Relaxed crystal structures

NiPS3 (C2/m), relaxed in r2SCAN+rVV10:
{"group": "C2/m", "cell": {"a": 5.806, "b": 10.053, "c": 6.628, "beta": 106.89}, "sites": [["Ni", "4g", 0, 0.1666, 0], ["P", "4i", 0.4423, 0, 0.8295], ["S", "4i", 0.2385, 0, 0.241], ["S", "8j", 0.2516, 0.3288, 0.2403]]}

VPS3 (C2/m), relaxed in r2SCAN+rVV10:
{"group": "C2/m", "cell": {"a": 5.884, "b": 10.193, "c": 6.72, "beta": 106.94}, "sites": [["V", "4g", 0, 0.1669, 0], ["P", "4i", 0.443, 0, 0.8309], ["S", "4i", 0.2452, 0, 0.2458], ["S", "8j", 0.2505, 0.3316, 0.2464]]}

VPS3 (C2/m), relaxed in HSE06+D3:
{"group": "C2/m", "cell": {"a": 5.821, "b": 10.09, "c": 6.523, "beta": 107.28}, "sites": [["V", "4g", 0, 0.1672, 0], ["P", "4i", 0.4414, 0, 0.8268], ["S", "4i", 0.2476, 0, 0.2535], ["S", "8j", 0.2535, 0.3316, 0.255]]}

FePS3 (C2/m), relaxed in r2SCAN+rVV10:
{"group": "C2/m", "cell": {"a": 5.872, "b": 10.32, "c": 6.687, "beta": 107.09}, "sites": [["Fe", "4g", 0, 0.1764, 0], ["P", "4i", 0.4473, 0, 0.8291], ["S", "4i", 0.2393, 0, 0.2404], ["S", "8j", 0.2466, 0.3335, 0.2485]]}

FeSbS3 (Pm), relaxed in r2SCAN+rVV10:
{"group": "Pm", "cell": {"a": 3.884, "b": 3.706, "c": 7.698, "beta": 102.62}, "sites": [["Fe", "1a", 0, 0, 0], ["Sb", "1b", 0.3238, 0.5, 0.5344], ["S", "1a", 0.4313, 0, 0.8394], ["S", "1a", 0.7076, 0, 0.4527], ["S", "1b", 0.0671, 0.5, 0.1606]]}

VPS3 (R-3), relaxed in r2SCAN+rVV10:
{"group": "R-3", "cell": {"a": 5.888, "c": 19.196}, "sites": [["V", "6c", 0, 0, 0.1667], ["P", "6c", 0, 0, 0.4434], ["S", "18f", 0.333, 0.0032, 0.0843]]}

NbPS3 (R-3), relaxed in r2SCAN+rVV10:
{"group": "R-3", "cell": {"a": 5.817, "c": 19.605}, "sites": [["Nb", "6c", 0, 0, 0.1668], ["P", "6c", 0, 0, 0.4429], ["S", "18f", 0.3326, 0.003, 0.0813]]}

CrSbS3 (Pnma), relaxed in r2SCAN+rVV10:
{"group": "Pnma", "cell": {"a": 8.773, "b": 3.632, "c": 12.758}, "sites": [["Cr", "4c", 0.157, 0.25, 0.0451], ["Sb", "4c", 0.0262, 0.25, 0.6623], ["S", "4c", 0.1719, 0.25, 0.4884], ["S", "4c", 0.2881, 0.25, 0.2122], ["S", "4c", 0.4996, 0.25, 0.606]]}

VPS3 (P-31m), relaxed in r2SCAN+rVV10:
{"group": "P-31m", "cell": {"a": 5.885, "c": 6.438}, "sites": [["V", "2c", "1/3", "2/3", 0], ["P", "2e", 0, 0, 0.1687], ["S", "6k", 0.3367, 0, 0.2459]]}
